Relaxed structures from a DFT study of the reaction O-SiH2I* + H2O → O-SiH2(OH)* + HI (co-reactant's ligand exchange; following O-H* + SiH2I2 → O-SiH2I* + HI; the grafted Si is bonded to one O of the surface) on α-cristobalite SiO2(101) with 4.9 single silanols per nm²

They can include metastable forms and reference structures, such as a clean host or a free molecule. Learned potentials proposed many of the starting structures, and made any amorphous part.

A slab (H17IO64Si33), relaxed in r2SCAN+rVV10 with the first 40 atoms held:
115
Lattice="12.8567 0 0 -2.0524 12.6918 0 0 0 22.5" pbc="T T F"
H 7.08 2.814 6
H 3.353 5.987 6
H -0.375 9.16 6
H 8.755 12.333 6
H 1.73 0.184 6.474
H 10.859 3.357 6.474
H 7.132 6.53 6.474
H 3.405 9.703 6.474
O 5.86 1.102 7.332
O 2.133 4.275 7.332
O 11.262 7.448 7.332
O 7.535 10.621 7.332
Si 6.589 2.542 7.355
Si 2.862 5.715 7.355
Si -0.866 8.888 7.355
Si 8.264 12.061 7.355
Si 2.254 0.295 7.843
O 9.267 0.518 7.774
Si 11.383 3.467 7.843
O 5.539 3.691 7.774
Si 7.656 6.64 7.843
O 1.812 6.864 7.774
Si 3.929 9.813 7.843
O 10.941 10.037 7.774
O 0 2.816 7.898
O 9.129 5.989 7.898
O 5.402 9.162 7.898
O 1.675 12.335 7.898
Si 5.232 0.017 8.345
O 2.383 1.84 8.29
Si 1.505 3.19 8.345
O 11.512 5.013 8.29
Si 10.634 6.363 8.345
O 7.785 8.186 8.29
Si 6.907 9.536 8.345
O 4.058 11.358 8.29
O 7.806 2.577 8.414
O 4.078 5.75 8.414
O 0.351 8.923 8.414
O 9.481 12.096 8.414
Si 9.109 1.721 8.85
Si 10.774 11.237 8.848
O 10.408 2.679 8.862
Si 5.378 4.891 8.852
O 6.679 5.848 8.863
Si 1.65 8.065 8.855
O 2.952 9.022 8.864
O -0.774 12.186 8.866
O 5.244 0.632 9.841
O 1.532 3.834 9.822
O 10.671 7.016 9.817
O 6.918 10.169 9.828
O 5.196 4.304 10.346
O 10.522 10.656 10.332
O 8.945 1.152 10.352
O 1.465 7.496 10.357
O 0.131 2.134 11.242
O 9.201 5.351 11.204
Si 4.601 0.407 11.304
Si 0.878 3.571 11.267
Si 9.992 6.762 11.252
O 5.458 8.548 11.289
Si 6.266 9.949 11.284
O 1.75 11.69 11.302
O 3.602 1.627 11.649
O -0.164 4.758 11.607
O 8.973 7.964 11.589
O 5.279 11.183 11.616
Si 9.44 1.387 11.877
Si 5.685 4.534 11.874
Si 1.933 7.685 11.898
Si 11.046 10.83 11.851
O -0.346 10.167 11.982
O 10.903 0.762 12.137
O 7.158 3.921 12.119
O 3.407 7.084 12.141
O 9.56 2.955 12.239
O 5.801 6.105 12.217
O -1.651 12.386 12.249
O 2.023 9.246 12.313
O 5.768 0.417 12.428
Si 12.461 1.094 12.377
O 2.041 3.616 12.388
Si 8.701 4.315 12.353
O 11.149 6.762 12.383
Si 4.953 7.467 12.395
O 7.443 9.958 12.393
Si 1.162 10.61 12.351
Si -0.393 5.891 12.743
Si 8.744 9.072 12.75
O 8.374 0.638 12.829
Si 3.367 2.773 12.774
O 4.642 3.764 12.841
O 0.883 6.88 12.833
O 10.027 10.056 12.843
Si 5.079 12.306 12.761
O -0.148 1.758 13.843
O 8.922 5.016 13.809
O 1.271 11.346 13.797
O 5.152 8.074 13.887
H 0.763 1.73 14.169
O 2.994 2.121 14.214
H 9.821 4.961 14.162
O -0.755 5.186 14.166
H 6.065 8.165 14.191
O 8.399 8.332 14.157
O 4.962 11.583 14.196
H 8.706 7.424 14.267
H -0.341 4.34 14.364
H 3.6 1.491 14.627
H 1.001 10.875 14.588
H 3.234 10.027 15.284
Si 4.247 11.064 15.544
H 5.276 10.61 16.495
I 5.141 0.265 16.63

A slab (H17IO64Si33), relaxed in r2SCAN+rVV10 with the first 40 atoms held:
115
Lattice="12.8567 0 0 -2.0524 12.6918 0 0 0 22.5" pbc="T T F"
H 7.08 2.814 6
H 3.353 5.987 6
H -0.375 9.16 6
H 8.755 12.333 6
H 1.73 0.184 6.474
H 10.859 3.357 6.474
H 7.132 6.53 6.474
H 3.405 9.703 6.474
O 5.86 1.102 7.332
O 2.133 4.275 7.332
O 11.262 7.448 7.332
O 7.535 10.621 7.332
Si 6.589 2.542 7.355
Si 2.862 5.715 7.355
Si -0.866 8.888 7.355
Si 8.264 12.061 7.355
Si 2.254 0.295 7.843
O 9.267 0.518 7.774
Si 11.383 3.467 7.843
O 5.539 3.691 7.774
Si 7.656 6.64 7.843
O 1.812 6.864 7.774
Si 3.929 9.813 7.843
O 10.941 10.037 7.774
O 0 2.816 7.898
O 9.129 5.989 7.898
O 5.402 9.162 7.898
O 1.675 12.335 7.898
Si 5.232 0.017 8.345
O 2.383 1.84 8.29
Si 1.505 3.19 8.345
O 11.512 5.013 8.29
Si 10.634 6.363 8.345
O 7.785 8.186 8.29
Si 6.907 9.536 8.345
O 4.058 11.358 8.29
O 7.806 2.577 8.414
O 4.078 5.75 8.414
O 0.351 8.923 8.414
O 9.481 12.096 8.414
Si 10.776 11.238 8.85
Si 9.108 1.72 8.854
O 10.408 2.677 8.863
Si 5.378 4.893 8.854
O 6.681 5.848 8.863
Si 1.65 8.064 8.852
O 2.951 9.022 8.864
O -0.773 12.188 8.866
O 5.228 0.621 9.847
O 1.525 3.841 9.816
O 10.668 7.012 9.819
O 6.941 10.18 9.819
O 1.46 7.485 10.349
O 10.539 10.666 10.342
O 8.935 1.156 10.357
O 5.194 4.332 10.359
O 0.122 2.14 11.238
O 9.212 5.339 11.216
O 5.449 8.536 11.217
Si 4.603 0.421 11.323
Si 0.865 3.58 11.258
Si 9.991 6.758 11.255
Si 6.257 9.942 11.254
O 1.719 11.719 11.354
O -0.18 4.767 11.594
O 8.966 7.958 11.585
O 5.257 11.163 11.576
O 3.618 1.655 11.666
Si 9.413 1.37 11.892
Si 5.678 4.56 11.89
Si 1.928 7.681 11.887
Si 11.034 10.846 11.87
O -0.356 10.194 12.038
O 10.889 0.769 12.139
O 7.146 3.944 12.137
O 3.407 7.093 12.135
O 9.523 2.937 12.271
O 5.8 6.131 12.253
O 2.025 9.247 12.28
O -1.669 12.402 12.273
O 5.779 0.416 12.431
Si 12.443 1.113 12.382
O 2.033 3.642 12.369
Si 8.695 4.315 12.37
O 11.148 6.773 12.386
Si 4.95 7.497 12.363
O 7.41 9.936 12.388
Si 1.163 10.606 12.381
Si -0.397 5.893 12.74
Si 8.726 9.067 12.744
O 8.363 0.589 12.835
Si 3.355 2.806 12.779
O 0.882 6.881 12.829
O 9.997 10.065 12.837
Si 5.063 12.253 12.767
O 4.629 3.799 12.858
O -0.17 1.803 13.837
O 8.922 5.029 13.82
O 5.164 8.203 13.819
O 1.286 11.193 13.887
O 8.379 8.323 14.149
H 0.74 1.781 14.169
O 2.941 2.179 14.216
H 9.823 4.974 14.171
O -0.75 5.175 14.158
H 6.066 8.169 14.169
H 4.979 10.537 14.196
O 4.872 11.495 14.183
H -0.381 4.299 14.318
H 8.698 7.42 14.262
H 3.547 1.624 14.724
H 2.809 9.782 15.391
Si 1.699 10.754 15.399
H 0.514 10.236 16.11
I 4.487 0.05 16.633

A slab (H17IO64Si33), relaxed in r2SCAN+rVV10 with the first 40 atoms held:
115
Lattice="12.8567 0 0 -2.0524 12.6918 0 0 0 22.5" pbc="T T F"
H 7.08 2.814 6
H 3.353 5.987 6
H -0.375 9.16 6
H 8.755 12.333 6
H 1.73 0.184 6.474
H 10.859 3.357 6.474
H 7.132 6.53 6.474
H 3.405 9.703 6.474
O 5.86 1.102 7.332
O 2.133 4.275 7.332
O 11.262 7.448 7.332
O 7.535 10.621 7.332
Si 6.589 2.542 7.355
Si 2.862 5.715 7.355
Si -0.866 8.888 7.355
Si 8.264 12.061 7.355
Si 2.254 0.295 7.843
O 9.267 0.518 7.774
Si 11.383 3.467 7.843
O 5.539 3.691 7.774
Si 7.656 6.64 7.843
O 1.812 6.864 7.774
Si 3.929 9.813 7.843
O 10.941 10.037 7.774
O 0 2.816 7.898
O 9.129 5.989 7.898
O 5.402 9.162 7.898
O 1.675 12.335 7.898
Si 5.232 0.017 8.345
O 2.383 1.84 8.29
Si 1.505 3.19 8.345
O 11.512 5.013 8.29
Si 10.634 6.363 8.345
O 7.785 8.186 8.29
Si 6.907 9.536 8.345
O 4.058 11.358 8.29
O 7.806 2.577 8.414
O 4.078 5.75 8.414
O 0.351 8.923 8.414
O 9.481 12.096 8.414
Si 10.775 11.238 8.849
Si 9.107 1.719 8.853
O 10.408 2.676 8.863
Si 5.379 4.894 8.852
O 6.681 5.849 8.863
Si 1.65 8.064 8.852
O 2.951 9.022 8.865
O -0.773 12.187 8.866
O 5.247 0.63 9.841
O 1.527 3.825 9.827
O 10.666 7.01 9.82
O 6.929 10.182 9.821
O 1.46 7.48 10.347
O 10.532 10.664 10.336
O 8.927 1.148 10.353
O 5.2 4.329 10.356
O 0.112 2.129 11.247
O 9.226 5.326 11.219
O 5.466 8.521 11.222
Si 4.612 0.411 11.306
Si 0.866 3.562 11.272
Si 9.998 6.75 11.259
Si 6.262 9.933 11.264
O 1.742 11.702 11.314
O 3.614 1.637 11.641
O -0.168 4.754 11.616
O 8.967 7.942 11.598
O 5.251 11.14 11.614
Si 9.413 1.355 11.886
Si 5.689 4.55 11.886
Si 1.936 7.671 11.883
Si 11.043 10.835 11.861
O -0.342 10.187 11.996
O 10.884 0.738 12.123
O 7.157 3.932 12.133
O 3.416 7.08 12.12
O 9.535 2.921 12.264
O 5.807 6.116 12.261
O 2.035 9.237 12.273
Si 1.174 10.599 12.345
O -1.66 12.39 12.271
O 5.776 0.417 12.427
Si 12.434 1.089 12.379
O 2.029 3.599 12.397
Si 8.707 4.3 12.369
O 11.16 6.769 12.385
Si 4.956 7.483 12.364
O 7.422 9.929 12.389
Si 8.737 9.061 12.749
O 8.36 0.584 12.834
Si 3.371 2.778 12.766
O 4.636 3.779 12.842
Si -0.389 5.893 12.752
O 0.9 6.867 12.828
O 10.011 10.054 12.829
Si 5.056 12.253 12.781
O -0.2 1.767 13.844
O 8.934 5.002 13.823
O 5.154 8.186 13.823
O 1.309 11.22 13.841
H 0.693 1.703 14.205
O 3.029 2.113 14.212
H 9.837 4.954 14.17
O -0.758 5.19 14.174
H 6.053 8.161 14.18
O 8.394 8.333 14.164
O 4.848 11.543 14.221
H 8.738 7.443 14.299
H 4.92 10.583 14.258
H -0.347 4.342 14.374
H 3.67 1.51 14.597
Si 1.46 10.583 15.338
H 2.651 9.717 15.43
I -0.497 9.202 15.825
H 1.501 11.706 16.293

A slab (H17IO64Si33), relaxed in r2SCAN+rVV10 with the first 40 atoms held:
115
Lattice="12.8567 0 0 -2.0524 12.6918 0 0 0 22.5" pbc="T T F"
H 7.08 2.814 6
H 3.353 5.987 6
H -0.375 9.16 6
H 8.755 12.333 6
H 1.73 0.184 6.474
H 10.859 3.357 6.474
H 7.132 6.53 6.474
H 3.405 9.703 6.474
O 5.86 1.102 7.332
O 2.133 4.275 7.332
O 11.262 7.448 7.332
O 7.535 10.621 7.332
Si 6.589 2.542 7.355
Si 2.862 5.715 7.355
Si -0.866 8.888 7.355
Si 8.264 12.061 7.355
Si 2.254 0.294 7.843
O 9.266 0.518 7.774
Si 11.383 3.467 7.843
O 5.539 3.691 7.774
Si 7.656 6.64 7.843
O 1.812 6.864 7.774
Si 3.929 9.813 7.843
O 10.942 10.037 7.774
O 0 2.816 7.898
O 9.129 5.989 7.898
O 5.402 9.162 7.898
O 1.675 12.335 7.898
Si 5.232 0.017 8.345
O 2.383 1.84 8.29
Si 1.505 3.19 8.345
O 11.512 5.013 8.29
Si 10.634 6.363 8.345
O 7.785 8.186 8.29
Si 6.907 9.536 8.345
O 4.058 11.358 8.29
O 7.806 2.577 8.414
O 4.078 5.75 8.414
O 0.351 8.923 8.414
O 9.48 12.096 8.414
Si 9.109 1.721 8.85
Si 10.774 11.237 8.848
O 10.408 2.678 8.863
Si 5.378 4.892 8.852
O 6.679 5.848 8.863
Si 1.651 8.065 8.855
O 2.952 9.022 8.864
O -0.774 12.187 8.866
O 5.245 0.634 9.84
O 1.531 3.833 9.823
O 10.669 7.016 9.818
O 6.92 10.171 9.827
O 5.195 4.305 10.346
O 10.524 10.655 10.332
O 8.944 1.15 10.351
O 1.467 7.5 10.358
O 0.128 2.139 11.248
O 9.201 5.353 11.211
Si 4.603 0.411 11.303
Si 0.878 3.574 11.27
Si 9.993 6.764 11.254
O 5.461 8.549 11.29
Si 6.267 9.952 11.283
O 1.751 11.693 11.301
O 3.603 1.63 11.647
O -0.159 4.765 11.611
O 8.975 7.967 11.594
O 5.279 11.185 11.612
Si 11.049 10.832 11.85
Si 9.441 1.384 11.875
Si 5.687 4.533 11.874
Si 1.937 7.69 11.897
O -0.343 10.169 11.984
O 10.903 0.758 12.134
O 7.159 3.919 12.117
O 3.411 7.087 12.141
O 9.562 2.953 12.236
O 5.803 6.104 12.217
O -1.648 12.389 12.242
O 2.028 9.251 12.312
O 5.77 0.421 12.425
Si 12.46 1.093 12.378
O 2.043 3.617 12.39
Si 8.701 4.312 12.354
O 11.151 6.766 12.384
Si 4.956 7.468 12.396
O 7.444 9.964 12.391
Si 1.165 10.614 12.351
Si -0.389 5.899 12.745
O 8.376 0.636 12.829
Si 3.368 2.773 12.774
O 4.644 3.764 12.841
O 0.887 6.888 12.834
Si 8.745 9.08 12.75
O 10.03 10.061 12.843
Si 5.078 12.307 12.759
O -0.152 1.748 13.848
O 8.921 5.005 13.815
O 1.276 11.354 13.796
O 5.158 8.074 13.889
H 0.759 1.719 14.174
O 2.998 2.119 14.214
H 9.818 4.944 14.17
O -0.751 5.201 14.172
H 6.071 8.16 14.194
O 8.396 8.347 14.161
O 4.955 11.58 14.19
H 8.726 7.451 14.291
H -0.309 4.375 14.392
H 3.6 1.481 14.618
H 1.005 10.884 14.587
H 3.241 10.004 15.269
Si 4.247 11.046 15.535
H 5.283 10.596 16.482
I 5.122 0.227 16.634

A slab (H19IO65Si33), relaxed in r2SCAN+rVV10 with the first 40 atoms held:
118
Lattice="12.8567 0 0 -2.0524 12.6918 0 0 0 25" pbc="T T F"
H 7.08 2.814 6
H 3.353 5.987 6
H -0.375 9.16 6
H 8.755 12.333 6
H 1.73 0.184 6.474
H 10.859 3.357 6.474
H 7.132 6.53 6.474
H 3.405 9.703 6.474
O 5.86 1.102 7.332
O 2.133 4.275 7.332
O 11.262 7.448 7.332
O 7.535 10.621 7.332
Si 6.589 2.542 7.355
Si 2.862 5.715 7.355
Si -0.866 8.888 7.355
Si 8.264 12.061 7.355
Si 2.254 0.295 7.843
O 9.267 0.518 7.774
Si 11.383 3.467 7.843
O 5.539 3.691 7.774
Si 7.656 6.64 7.843
O 1.812 6.864 7.774
Si 3.929 9.813 7.843
O 10.941 10.037 7.774
O 0 2.816 7.898
O 9.129 5.989 7.898
O 5.402 9.162 7.898
O 1.675 12.335 7.898
Si 5.232 0.017 8.345
O 2.383 1.84 8.29
Si 1.505 3.19 8.345
O 11.512 5.013 8.29
Si 10.634 6.363 8.345
O 7.785 8.186 8.29
Si 6.907 9.536 8.345
O 4.058 11.358 8.29
O 7.806 2.577 8.414
O 4.078 5.75 8.414
O 0.351 8.923 8.414
O 9.481 12.096 8.414
Si 9.11 1.722 8.85
Si 10.777 11.237 8.849
O 10.408 2.68 8.863
Si 5.378 4.891 8.854
O 6.679 5.848 8.862
Si 1.65 8.063 8.853
O 2.95 9.023 8.864
O -0.773 12.188 8.866
O 5.219 0.634 9.842
O 1.526 3.855 9.809
O 10.668 7.017 9.817
O 6.921 10.171 9.828
O 5.199 4.302 10.348
O 1.467 7.476 10.347
O 10.547 10.659 10.339
O 8.957 1.154 10.355
O 0.15 2.155 11.243
O 9.19 5.368 11.215
Si 4.593 0.447 11.318
Si 0.877 3.602 11.257
Si 9.988 6.776 11.253
O 5.443 8.559 11.284
Si 6.258 9.956 11.28
O 1.747 11.726 11.373
O -0.182 4.778 11.591
O 8.975 7.988 11.581
O 5.273 11.194 11.605
O 3.602 1.666 11.674
Si 9.46 1.397 11.877
Si 5.687 4.541 11.876
Si 1.939 7.674 11.884
Si 11.055 10.849 11.862
O -0.341 10.184 12.038
O 10.926 0.787 12.147
O 7.157 3.922 12.125
O 3.412 7.074 12.137
O 9.562 2.966 12.235
O 5.818 6.117 12.198
O -1.637 12.407 12.248
O 2.037 9.241 12.265
O 5.791 0.462 12.409
Si 12.486 1.12 12.385
O 2.048 3.684 12.36
Si 8.698 4.323 12.359
O 11.143 6.78 12.387
Si 4.955 7.469 12.388
O 7.428 9.966 12.398
Si 1.181 10.6 12.38
Si -0.398 5.904 12.737
Si 8.742 9.091 12.745
Si 5.084 12.328 12.739
O 8.404 0.629 12.831
Si 3.348 2.821 12.798
O 0.882 6.89 12.827
O 10.016 10.086 12.843
O 4.643 3.794 12.857
O -0.112 1.784 13.846
O 8.924 5.013 13.82
O 5.164 8.071 13.882
O 1.332 11.238 13.877
H 0.81 1.799 14.151
O 2.928 2.206 14.225
H 9.823 4.946 14.172
O -0.756 5.196 14.159
H 6.077 8.111 14.194
O 8.406 8.344 14.153
O 4.869 11.623 14.181
H 8.74 7.447 14.269
H -0.322 4.362 14.367
H 0.957 10.748 14.613
H 3.552 1.632 14.739
H 2.527 12.504 14.871
H 6.861 10.489 15.351
O 4.533 0.539 15.509
Si 5.601 11.222 15.575
H 5.444 0.798 15.693
H 4.643 10.478 16.408
I 8.207 0.61 16.761

A slab (H19IO65Si33), relaxed in r2SCAN+rVV10 with the first 40 atoms held:
118
Lattice="12.8567 0 0 -2.0524 12.6918 0 0 0 25" pbc="T T F"
H 7.08 2.814 6
H 3.353 5.987 6
H -0.375 9.16 6
H 8.755 12.333 6
H 1.73 0.184 6.474
H 10.859 3.357 6.474
H 7.132 6.53 6.474
H 3.405 9.703 6.474
O 5.86 1.102 7.332
O 2.133 4.275 7.332
O 11.262 7.448 7.332
O 7.535 10.621 7.332
Si 6.589 2.542 7.355
Si 2.862 5.715 7.355
Si -0.866 8.888 7.355
Si 8.264 12.061 7.355
Si 2.254 0.295 7.843
O 9.267 0.518 7.774
Si 11.383 3.467 7.843
O 5.539 3.691 7.774
Si 7.656 6.64 7.843
O 1.812 6.864 7.774
Si 3.929 9.813 7.843
O 10.941 10.037 7.774
O 0 2.816 7.898
O 9.129 5.989 7.898
O 5.402 9.162 7.898
O 1.675 12.335 7.898
Si 5.232 0.017 8.345
O 2.383 1.84 8.29
Si 1.505 3.19 8.345
O 11.512 5.013 8.29
Si 10.634 6.363 8.345
O 7.785 8.186 8.29
Si 6.907 9.536 8.345
O 4.058 11.358 8.29
O 7.806 2.577 8.414
O 4.078 5.75 8.414
O 0.351 8.923 8.414
O 9.481 12.096 8.414
Si 10.773 11.237 8.843
Si 9.108 1.721 8.851
O 10.408 2.678 8.862
Si 5.378 4.891 8.853
O 6.68 5.848 8.863
Si 1.65 8.065 8.856
O 2.953 9.019 8.864
O -0.774 12.184 8.869
O 5.252 0.638 9.838
O 1.536 3.835 9.82
O 10.682 7.014 9.818
O 6.927 10.161 9.833
O 5.195 4.309 10.349
O 10.497 10.657 10.326
O 8.946 1.157 10.355
O 1.459 7.499 10.359
O 0.146 2.123 11.236
O 9.216 5.341 11.2
Si 4.622 0.39 11.303
Si 0.892 3.561 11.268
Si 10.012 6.748 11.252
O 5.496 8.53 11.311
Si 6.293 9.938 11.297
O 1.81 11.654 11.291
O -0.154 4.742 11.617
O 8.996 7.955 11.593
O 5.307 11.166 11.638
O 3.604 1.594 11.657
Si 11.069 10.83 11.823
Si 9.449 1.381 11.88
Si 5.688 4.52 11.879
Si 1.938 7.687 11.897
O -0.328 10.163 11.913
O 10.915 0.757 12.125
O 7.167 3.914 12.108
O 3.415 7.079 12.115
O 5.8 6.086 12.247
O -1.641 12.378 12.246
O 9.568 2.949 12.253
Si 8.707 4.309 12.349
O 2.03 9.241 12.322
O 5.795 0.417 12.42
Si 12.472 1.088 12.372
O 2.059 3.602 12.383
O 11.165 6.75 12.387
Si 4.954 7.454 12.403
O 7.483 9.949 12.398
Si 1.168 10.61 12.353
Si -0.375 5.88 12.749
O 8.395 0.625 12.839
Si 3.374 2.744 12.778
O 4.656 3.729 12.841
O 0.898 6.869 12.834
Si 8.782 9.061 12.752
Si 5.094 12.298 12.775
O 10.076 10.047 12.856
O -0.142 1.753 13.837
O 8.922 5.028 13.801
O 1.189 11.334 13.794
O 5.117 8.062 13.901
H 0.762 1.7 14.181
O 2.988 2.102 14.217
H 9.817 4.961 14.162
O -0.738 5.18 14.176
H 8.705 7.387 14.23
H 6.016 8.16 14.235
O 8.505 8.33 14.179
O 4.957 11.585 14.21
H -0.339 4.324 14.364
H 0.479 11.068 14.414
H 3.566 1.439 14.619
H 11.118 10.234 14.628
H 3.162 10.037 15.205
O -1.02 10.532 15.204
Si 4.183 11.045 15.523
H -0.99 9.901 15.927
H 5.185 10.561 16.49
I 5.091 0.244 16.621

A slab (H19IO65Si33), relaxed in r2SCAN+rVV10 with the first 40 atoms held:
118
Lattice="12.8567 0 0 -2.0524 12.6918 0 0 0 25" pbc="T T F"
H 7.08 2.814 6
H 3.353 5.987 6
H -0.375 9.16 6
H 8.755 12.333 6
H 1.73 0.184 6.474
H 10.859 3.357 6.474
H 7.132 6.53 6.474
H 3.405 9.703 6.474
O 5.86 1.102 7.332
O 2.133 4.275 7.332
O 11.262 7.448 7.332
O 7.535 10.621 7.332
Si 6.589 2.542 7.355
Si 2.862 5.715 7.355
Si -0.866 8.888 7.355
Si 8.264 12.061 7.355
Si 2.254 0.295 7.843
O 9.267 0.518 7.774
Si 11.383 3.467 7.843
O 5.539 3.691 7.774
Si 7.656 6.64 7.843
O 1.812 6.864 7.774
Si 3.929 9.813 7.843
O 10.941 10.037 7.774
O 0 2.816 7.898
O 9.129 5.989 7.898
O 5.402 9.162 7.898
O 1.675 12.335 7.898
Si 5.232 0.017 8.345
O 2.383 1.84 8.29
Si 1.505 3.19 8.345
O 11.512 5.013 8.29
Si 10.634 6.363 8.345
O 7.785 8.186 8.29
Si 6.907 9.536 8.345
O 4.058 11.358 8.29
O 7.806 2.577 8.414
O 4.078 5.75 8.414
O 0.351 8.923 8.414
O 9.481 12.096 8.414
Si 9.109 1.721 8.849
Si 10.774 11.237 8.848
O 10.408 2.68 8.863
Si 5.378 4.891 8.852
O 6.68 5.847 8.863
Si 1.65 8.064 8.852
O 2.951 9.021 8.865
O -0.774 12.187 8.866
O 5.253 0.639 9.838
O 1.539 3.832 9.824
O 10.67 7.014 9.82
O 6.917 10.17 9.827
O 5.192 4.307 10.347
O 10.516 10.658 10.33
O 8.946 1.153 10.351
O 1.467 7.481 10.352
O 9.206 5.358 11.218
Si 4.607 0.424 11.3
O 0.124 2.162 11.261
Si 0.895 3.584 11.275
Si 9.995 6.769 11.258
O 5.459 8.555 11.296
Si 6.268 9.957 11.285
O 1.738 11.721 11.3
O 3.617 1.653 11.639
O -0.121 4.799 11.61
O 8.98 7.973 11.6
O 5.28 11.19 11.614
Si 11.058 10.835 11.843
Si 9.444 1.386 11.875
Si 5.689 4.537 11.873
Si 1.949 7.713 11.879
O -0.335 10.167 11.946
O 10.908 0.761 12.13
O 7.161 3.919 12.107
O 3.409 7.088 12.146
O 9.566 2.955 12.236
O 5.806 6.108 12.213
O -1.638 12.396 12.228
O 2.049 9.274 12.26
Si 1.164 10.63 12.346
O 5.772 0.427 12.426
Si 12.464 1.095 12.378
O 2.053 3.627 12.4
Si 8.702 4.312 12.354
O 11.155 6.769 12.39
Si 4.958 7.47 12.398
O 7.448 9.97 12.389
Si -0.375 5.921 12.745
O 8.378 0.642 12.829
Si 3.38 2.778 12.781
Si 8.753 9.092 12.753
O 10.038 10.07 12.84
Si 5.08 12.312 12.763
O 4.651 3.774 12.852
O 0.878 6.958 12.855
O 8.908 4.998 13.819
O 1.246 11.288 13.82
O -0.152 1.743 13.853
O 5.157 8.067 13.895
H 0.751 1.682 14.196
O 3.012 2.109 14.213
H 9.795 4.923 14.193
O -0.688 5.225 14.184
H 6.07 8.162 14.198
O 8.395 8.366 14.165
O 4.962 11.591 14.196
H 8.751 7.484 14.314
H -0.278 4.372 14.364
H 0.603 8.242 14.495
H 1 10.648 14.514
H 3.585 1.43 14.592
O 0.466 8.958 15.131
H 3.23 9.966 15.178
Si 4.229 10.995 15.504
H 0.758 8.602 15.975
H 5.254 10.509 16.445
I 5.091 0.131 16.66

A slab (H19IO65Si33), relaxed in r2SCAN+rVV10 with the first 40 atoms held:
118
Lattice="12.8567 0 0 -2.0524 12.6918 0 0 0 25" pbc="T T F"
H 7.08 2.814 6
H 3.353 5.987 6
H -0.375 9.16 6
H 8.755 12.333 6
H 1.73 0.184 6.474
H 10.859 3.357 6.474
H 7.132 6.53 6.474
H 3.405 9.703 6.474
O 5.86 1.102 7.332
O 2.133 4.275 7.332
O 11.262 7.448 7.332
O 7.535 10.621 7.332
Si 6.589 2.542 7.355
Si 2.862 5.715 7.355
Si -0.866 8.888 7.355
Si 8.264 12.061 7.355
Si 2.254 0.294 7.843
O 9.266 0.518 7.774
Si 11.383 3.467 7.843
O 5.539 3.691 7.774
Si 7.656 6.64 7.843
O 1.812 6.864 7.774
Si 3.929 9.813 7.843
O 10.942 10.037 7.774
O 0 2.816 7.898
O 9.129 5.989 7.898
O 5.402 9.162 7.898
O 1.675 12.335 7.898
Si 5.232 0.017 8.345
O 2.383 1.84 8.29
Si 1.505 3.19 8.345
O 11.512 5.013 8.29
Si 10.634 6.363 8.345
O 7.785 8.186 8.29
Si 6.907 9.536 8.345
O 4.058 11.358 8.29
O 7.806 2.577 8.414
O 4.078 5.75 8.414
O 0.351 8.923 8.414
O 9.48 12.096 8.414
Si 9.104 1.72 8.846
Si 5.381 4.894 8.844
Si 10.774 11.237 8.849
O 10.409 2.672 8.865
O 6.68 5.852 8.863
Si 1.65 8.065 8.858
O 2.952 9.021 8.862
O -0.775 12.188 8.866
O 5.242 0.624 9.845
O 1.546 3.793 9.845
O 10.677 7.018 9.817
O 6.93 10.18 9.822
O 8.882 1.149 10.336
O 5.22 4.303 10.336
O 10.522 10.658 10.334
O 1.476 7.494 10.361
O 9.271 5.319 11.215
Si 4.612 0.394 11.312
O 0.106 2.138 11.293
Si 0.902 3.545 11.302
Si 10.027 6.749 11.263
O 5.466 8.552 11.264
Si 6.278 9.95 11.276
O 1.749 11.69 11.328
O -0.105 4.762 11.635
O 8.987 7.929 11.617
O 5.287 11.176 11.617
O 3.628 1.63 11.666
Si 9.434 1.344 11.843
Si 5.745 4.556 11.846
Si 11.058 10.818 11.849
Si 1.965 7.696 11.896
O 10.886 0.666 11.988
O -0.332 10.164 11.964
O 7.205 3.921 12.096
O 3.438 7.076 12.126
O 9.597 2.905 12.227
O 5.858 6.126 12.183
Si 8.757 4.277 12.349
O 2.067 9.257 12.29
O -1.647 12.373 12.271
O 5.785 0.418 12.431
Si 12.408 1.053 12.367
O 2.058 3.553 12.443
O 11.193 6.765 12.384
Si 4.981 7.471 12.374
O 7.454 9.943 12.384
Si 1.169 10.597 12.387
O 8.39 0.615 12.837
Si 3.442 2.794 12.773
O 4.692 3.809 12.817
Si -0.347 5.904 12.759
O 0.925 6.895 12.847
Si 8.755 9.062 12.753
O 10.041 10.039 12.839
Si 5.086 12.293 12.767
O 12.543 1.699 13.847
O 8.972 4.951 13.818
O 5.187 8.072 13.868
O 1.273 11.163 13.892
H 9.874 4.91 14.164
O -0.711 5.2 14.184
H 6.102 8.155 14.17
O 8.393 8.353 14.174
O 4.95 11.568 14.197
O 3.3 2.163 14.28
H 8.761 7.478 14.338
H 0.577 11.725 14.28
H -0.285 4.359 14.381
H 0.182 1.157 14.488
H 4.13 1.91 14.708
H 2.224 0.988 14.948
O 1.612 0.255 15.182
H 3.219 10.013 15.309
Si 4.262 11.017 15.546
H 1.752 0.087 16.119
H 5.318 10.562 16.469
I 5.239 0.241 16.71
